Relaxed crystal structures

Sr7Mn2O11 (I4/mmm), relaxed in r2SCAN+U:
{"group": "I4/mmm", "cell": {"a": 3.745, "c": 40.633}, "sites": [["Sr", "2b", 0, 0, 0.5], ["Sr", "4e", 0, 0, 0.408], ["Sr", "4e", 0, 0, 0.1563], ["Sr", "4e", 0, 0, 0.2814], ["Mn", "4e", 0, 0, 0.0481], ["O", "2a", 0, 0, 0], ["O", "8g", 0, 0.5, 0.0478], ["O", "4e", 0, 0, 0.0955], ["O", "4e", 0, 0, 0.2187], ["O", "4e", 0, 0, 0.3439]]}

Sr4MnO5 (Pmn21), relaxed in r2SCAN+U:
{"group": "Pmn2_1", "cell": {"a": 3.653, "b": 24.306, "c": 3.665}, "sites": [["Mn", "2a", 0, 0.0398, 0.09], ["Sr", "2a", 0, 0.8711, 0.0497], ["Sr", "2a", 0, 0.2351, 0.0402], ["Sr", "2a", 0, 0.659, 0.0388], ["Sr", "2a", 0, 0.447, 0.0386], ["O", "2a", 0, 0.9649, 0.8489], ["O", "2a", 0, 0.1288, 1.0318], ["O", "2a", 0, 0.7645, 0.0371], ["O", "2a", 0, 0.3409, 0.0384], ["O", "2a", 0, 0.5529, 0.0385]]}

Sr4MnO5 (C2), relaxed in r2SCAN+U:
{"group": "C2", "cell": {"a": 6.076, "b": 3.648, "c": 28.981, "beta": 95.35}, "sites": [["Mn", "4c", 0.3075, 0.204, 0.0404], ["Sr", "4c", -0.0084, 0.0929, 0.1338], ["Sr", "4c", 0.7072, 0.0883, 0.2384], ["Sr", "4c", 0.4242, 0.088, 0.3431], ["Sr", "4c", 0.1414, 0.088, 0.4477], ["O", "2a", 0, 0.0463, 0], ["O", "4c", 0.6273, 0.0753, 0.0828], ["O", "4c", 0.3483, 0.0875, 0.1862], ["O", "4c", 0.0656, 0.088, 0.2908], ["O", "4c", 0.7828, 0.088, 0.3954], ["O", "2b", 0, 0.588, 0.5]]}

Ba4MnO5 (Pmmn), relaxed in r2SCAN+U:
{"group": "Pmmn", "origin": 2, "cell": {"a": 3.883, "b": 4.031, "c": 24.606}, "sites": [["Ba", "2a", 0.25, 0.25, 0.0559], ["Ba", "2a", 0.25, 0.25, 0.2794], ["Ba", "2a", 0.25, 0.25, 0.6075], ["Ba", "2a", 0.25, 0.25, 0.8322], ["Mn", "2a", 0.25, 0.25, 0.4713], ["O", "2a", 0.25, 0.25, 0.1668], ["O", "2a", 0.25, 0.25, 0.3864], ["O", "2a", 0.25, 0.25, 0.7185], ["O", "2a", 0.25, 0.25, 0.9434], ["O", "2b", 0.25, 0.75, 0.4881]]}

BaSr3MnO5 (Pmmn), relaxed in r2SCAN+U:
{"group": "Pmmn", "origin": 2, "cell": {"a": 3.702, "b": 3.899, "c": 23.56}, "sites": [["Ba", "2a", 0.25, 0.25, 0.1177], ["Sr", "2a", 0.25, 0.25, 0.3392], ["Sr", "2a", 0.25, 0.25, 0.5536], ["Sr", "2a", 0.25, 0.25, 0.7679], ["Mn", "2a", 0.25, 0.25, 0.9677], ["O", "2a", 0.25, 0.25, 0.2323], ["O", "2a", 0.25, 0.25, 0.4464], ["O", "2a", 0.25, 0.25, 0.6609], ["O", "2a", 0.25, 0.25, 0.8755], ["O", "2b", 0.25, 0.75, 0.9817]]}

Sr5La2Mn2O10 (R-3m), relaxed in r2SCAN+U:
{"group": "R-3m", "cell": {"a": 3.752, "c": 76.291}, "sites": [["Mn", "6c", 0, 0, 0.68], ["La", "6c", 0, 0, 0.3835], ["Sr", "6c", 0, 0, 0.7568], ["Sr", "6c", 0, 0, 0.1284], ["Sr", "3b", 0, 0, 0.5], ["O", "6c", 0, 0, 0.3481], ["O", "6c", 0, 0, 0.7077], ["O", "6c", 0, 0, 0.0712], ["O", "6c", 0, 0, 0.4426], ["O", "6c", 0, 0, 0.8142]]}

Sr5Y2Mn2O10 (R-3m), relaxed in r2SCAN+U:
{"group": "R-3m", "cell": {"a": 3.649, "c": 75.64}, "sites": [["Mn", "6c", 0, 0, 0.6804], ["Y", "6c", 0, 0, 0.3823], ["Sr", "6c", 0, 0, 0.7546], ["Sr", "6c", 0, 0, 0.1273], ["Sr", "3b", 0, 0, 0.5], ["O", "6c", 0, 0, 0.3488], ["O", "6c", 0, 0, 0.7083], ["O", "6c", 0, 0, 0.0686], ["O", "6c", 0, 0, 0.4409], ["O", "6c", 0, 0, 0.8136]]}

Sr5La2Mn2O10 (I4/mmm), relaxed in r2SCAN+U:
{"group": "I4/mmm", "cell": {"a": 3.825, "c": 40.653}, "sites": [["Sr", "2b", 0, 0, 0.5], ["La", "4e", 0, 0, 0.4104], ["Sr", "4e", 0, 0, 0.1575], ["Sr", "4e", 0, 0, 0.2812], ["Mn", "4e", 0, 0, 0.0435], ["O", "8g", 0, 0.5, 0.0469], ["O", "4e", 0, 0, 0.1002], ["O", "4e", 0, 0, 0.2199], ["O", "4e", 0, 0, 0.3455]]}

Sr5La2Mn2O10 (Pm), relaxed in r2SCAN+U:
{"group": "Pm", "cell": {"a": 3.584, "b": 3.66, "c": 23.7, "beta": 85.96}, "sites": [["Mn", "1a", 0.05, 0, 0.0426], ["Mn", "1b", 0.5778, 0.5, 0.9602], ["Sr", "1b", 0.4666, 0.5, 0.1353], ["Sr", "1a", -0.0927, 0, 0.2447], ["La", "1b", 0.349, 0.5, 0.3647], ["La", "1b", 0.7685, 0.5, 0.5251], ["Sr", "1a", 0.174, 0, 0.6489], ["Sr", "1b", 0.6212, 0.5, 0.7573], ["Sr", "1a", 0.0783, 0, 0.8677], ["O", "1b", 0.3135, 0.5, 0.0394], ["O", "1a", 0.8417, 0, 0.966], ["O", "1a", -0.0492, 0, 0.1363], ["O", "1b", 0.4029, 0.5, 0.2501], ["O", "1a", -0.143, 0, 0.3502], ["O", "1b", 0.3148, 0.5, 0.4555], ["O", "1a", 0.1526, 0, 0.5483], ["O", "1b", 0.6713, 0.5, 0.6477], ["O", "1a", 0.1164, 0, 0.7599], ["O", "1b", 0.5628, 0.5, 0.8697]]}

Ba4MnO5 (Cmcm), relaxed in r2SCAN+U:
{"group": "Cmcm", "cell": {"a": 24.017, "b": 5.665, "c": 5.685}, "sites": [["Ba", "8g", 0.0805, 0.235, 0.25], ["Ba", "8g", 0.1935, 0.7444, 0.25], ["Mn", "4c", 0, 0.7549, 0.25], ["O", "4a", 0, 0, 0], ["O", "8g", 0.082, 0.7017, 0.25], ["O", "8g", 0.1943, 0.2268, 0.25]]}

Ba4MnO5 (Immm), relaxed in r2SCAN+U:
{"group": "Immm", "cell": {"a": 4.006, "b": 3.893, "c": 24.286}, "sites": [["Mn", "2a", 0, 0, 0], ["Ba", "4i", 0, 0, 0.4199], ["Ba", "4i", 0, 0, 0.1935], ["O", "2b", 0, 0.5, 0.5], ["O", "4i", 0, 0, 0.081], ["O", "4i", 0, 0, 0.3054]]}
